Relaxed structures: P-4m2 InGaP2(001) [zincblende (100)] on I4mm Pb2ZrTiO6(110) [perovskite (100)]

2 cells of InGaP2(001) on 1 of Pb2ZrTiO6(110), with [110] along [1-11]; the film is strained by +4.0% and +0.9% in the plane and −2.5% along its normal. The learned potential PET-MAD placed the film on the substrate, for up to three pairs of terminations. DFT then relaxed up to 6 Å on each side of the interface, with the rest of the substrate held and the rest of the film rigid, and the same atoms of each slab alone.

The strained slab of P-4m2 InGaP2(001) [zincblende (100)] alone (8 Ga, 8 In and 16 P atoms), relaxed in r2SCAN+rVV10:
32
Lattice="5.7721 0 0 -0.1768 5.7694 0 0 0 33.6" pbc="T T F"
Ga 0.289 2.627 6.778
P 4.533 1.06 6.863
P 1.808 4.2 6.865
In 3.167 2.626 8.438
In 0.189 5.511 8.438
P 1.773 1.176 9.984
P 4.565 4.066 9.985
Ga 0.283 2.621 11.23
Ga 3.08 5.505 11.23
P 4.654 1.181 12.525
P 1.679 4.066 12.525
In 3.167 2.623 14.008
In 0.192 5.508 14.008
P 1.77 1.179 15.543
P 4.567 4.064 15.543
Ga 0.283 2.621 16.799
Ga 3.08 5.505 16.799
P 4.654 1.181 18.094
P 1.679 4.066 18.094
In 3.167 2.623 19.576
In 0.192 5.508 19.576
P 1.77 1.179 21.111
P 4.567 4.064 21.111
Ga 0.283 2.621 22.368
Ga 3.08 5.505 22.368
P 4.659 1.187 23.654
P 1.674 4.061 23.654
In 3.168 2.624 25.145
In 0.193 5.51 25.148
P 1.684 1.267 26.774
P 4.655 3.982 26.774
Ga 3.077 5.505 26.822

The interface (8 Ga, 8 In, 30 O, 16 P, 10 Pb, 5 Ti and 5 Zr atoms), relaxed in r2SCAN+rVV10:
82
Lattice="5.7721 0 0 -0.1768 5.7694 0 0 0 53.76" pbc="T T F"
Pb 1.295 1.424 6.632
O 4.802 1.561 6.603
O 1.714 3.699 6.733
Pb 4.099 3.858 6.702
O -0.028 5.157 8.494
O 2.815 5.531 8.521
Zr 4.496 1.129 8.597
Ti 1.473 4.09 8.554
O 0.628 2.261 8.698
O 3.434 2.858 8.653
O 1.745 3.916 10.565
O 4.719 1.111 10.686
Pb 1.432 1.33 10.711
Pb 4.185 4.093 10.658
Ti 4.495 1.239 12.644
O 0.276 2.449 12.644
O 3.178 2.515 12.644
Zr 1.508 4.136 12.644
O 3.156 5.418 12.644
O 0.105 5.496 12.644
O 4.691 1.049 14.594
Pb 1.448 1.395 14.653
O 1.716 3.934 14.712
Pb 4.246 4.279 14.653
Zr 4.482 1.251 16.662
O 0.358 2.534 16.662
O 3.08 2.611 16.662
Ti 1.52 4.124 16.662
O 3.074 5.334 16.662
O 0.204 5.4 16.662
O 1.716 3.934 18.613
O 4.691 1.049 18.73
Pb 1.448 1.395 18.671
Pb 4.246 4.279 18.671
O 0.292 2.43 20.593
Ti 4.501 1.278 20.675
O 3.205 2.553 20.661
Zr 1.533 4.132 20.661
O 0.07 5.447 20.733
O 3.124 5.463 20.73
O 4.72 1.167 22.657
O 1.518 3.836 22.73
Pb 4.439 4.333 22.691
Pb 1.454 1.36 22.794
O 2.997 5.382 24.418
Ti 1.561 4.206 24.547
O 0.202 5.426 24.576
Zr 4.374 1.257 24.682
O 2.957 2.58 24.69
O 0.223 2.622 24.822
In 0.424 2.558 26.943
P 4.494 0.934 27.537
P 1.98 4.313 27.477
Ga 3.23 2.634 28.805
Ga 0.273 5.464 28.812
P 1.814 1.189 30.117
P 4.635 4.047 30.131
In 0.334 2.615 31.604
In 3.131 5.5 31.604
P 4.709 1.171 33.139
P 1.734 4.056 33.139
Ga 3.222 2.612 34.395
Ga 0.247 5.497 34.395
P 1.821 1.173 35.69
P 4.618 4.058 35.69
In 0.334 2.615 37.172
In 3.131 5.5 37.172
P 4.709 1.171 38.707
P 1.734 4.056 38.707
Ga 3.222 2.612 39.964
Ga 0.247 5.497 39.964
P 1.821 1.173 41.258
P 4.618 4.058 41.258
In 0.334 2.615 42.741
In 3.131 5.5 42.741
P 4.703 1.163 44.272
P 1.742 4.063 44.275
Ga 3.221 2.611 45.558
Ga 0.247 5.499 45.558
P 1.601 1.387 46.938
P 4.834 3.851 46.937
In 3.124 5.498 47.199

The strained slab of P-4m2 InGaP2(001) [zincblende (100)] alone (8 Ga, 8 In and 16 P atoms), relaxed in r2SCAN+rVV10:
32
Lattice="5.7721 0 0 -0.1768 5.7694 0 0 0 33.6" pbc="T T F"
In 0.302 2.617 6.731
P 4.436 0.929 7.086
P 1.939 4.306 7.086
Ga 3.188 2.618 8.433
Ga 0.213 5.502 8.433
P 1.784 1.179 9.755
P 4.593 4.053 9.756
In 0.301 2.615 11.236
In 3.099 5.5 11.236
P 4.676 1.171 12.771
P 1.702 4.056 12.771
Ga 3.189 2.612 14.027
Ga 0.215 5.497 14.027
P 1.788 1.173 15.322
P 4.586 4.058 15.322
In 0.301 2.615 16.804
In 3.099 5.5 16.804
P 4.676 1.171 18.339
P 1.702 4.056 18.339
Ga 3.189 2.612 19.596
Ga 0.215 5.497 19.596
P 1.788 1.173 20.89
P 4.586 4.058 20.89
In 0.301 2.615 22.373
In 3.099 5.5 22.373
P 4.67 1.163 23.904
P 1.709 4.063 23.907
Ga 3.188 2.611 25.19
Ga 0.214 5.499 25.19
P 1.569 1.387 26.57
P 4.802 3.851 26.569
In 3.091 5.498 26.831

The interface (8 Ga, 8 In, 30 O, 16 P, 10 Pb, 5 Ti and 5 Zr atoms), relaxed in r2SCAN+rVV10:
82
Lattice="5.7721 0 0 -0.1768 5.7694 0 0 0 53.76" pbc="T T F"
O 0.216 2.483 6.535
O 3.113 5.479 6.543
O 3.178 2.519 6.622
Zr 1.514 4.131 6.618
O 0.097 5.491 6.599
Ti 4.5 1.241 6.719
Pb 1.519 1.359 8.411
Pb 4.305 4.229 8.386
O 4.66 1.079 8.514
O 1.671 3.965 8.566
O 3.076 2.59 10.546
Zr 4.483 1.246 10.595
O 0.354 2.541 10.584
Ti 1.515 4.126 10.586
O 3.079 5.32 10.58
O 0.221 5.396 10.57
O 1.716 3.934 12.511
O 4.691 1.049 12.629
Pb 1.448 1.395 12.57
Pb 4.246 4.279 12.57
Ti 4.495 1.239 14.579
O 0.276 2.449 14.579
O 3.178 2.515 14.579
Zr 1.508 4.136 14.579
O 3.156 5.418 14.579
O 0.105 5.496 14.579
O 4.691 1.049 16.53
Pb 1.448 1.395 16.588
O 1.716 3.934 16.647
Pb 4.246 4.279 16.588
Zr 4.482 1.251 18.598
O 0.358 2.534 18.598
O 3.08 2.611 18.598
Ti 1.52 4.124 18.598
O 3.074 5.334 18.598
O 0.204 5.4 18.598
Pb 1.464 1.396 20.558
O 1.663 3.93 20.552
Pb 4.33 4.324 20.622
O 4.743 1.02 20.657
Ti 4.483 1.296 22.629
O 0.409 2.329 22.604
O 3.286 2.656 22.57
Zr 1.562 4.088 22.619
O 0.009 5.294 22.64
O 3.071 5.504 22.633
O 4.739 1.05 24.455
Pb 4.324 4.519 24.528
Pb 1.228 1.369 24.668
O 1.683 3.857 24.757
Ga 1.719 3.954 26.648
P 0.25 2.37 27.325
P 3.246 5.489 27.297
In 4.592 3.926 28.845
In 1.835 1.045 28.863
P 3.25 2.458 30.405
P 0.268 5.336 30.382
Ga 4.733 1.011 31.643
Ga 1.759 3.896 31.643
P 0.358 2.457 32.938
P 3.155 5.341 32.938
In 1.845 1.014 34.421
In 4.643 3.899 34.421
P 3.246 2.455 35.956
P 0.272 5.34 35.956
Ga 4.733 1.011 37.212
Ga 1.759 3.896 37.212
P 0.358 2.457 38.507
P 3.155 5.341 38.507
In 1.845 1.014 39.989
In 4.643 3.899 39.989
P 3.246 2.455 41.524
P 0.272 5.34 41.524
Ga 4.733 1.011 42.781
Ga 1.759 3.896 42.781
P 0.363 2.462 44.067
P 3.15 5.337 44.068
In 1.847 1.016 45.561
In 4.644 3.9 45.558
Ga 4.73 1.011 47.235
P 3.161 2.542 47.188
P 0.36 5.257 47.187
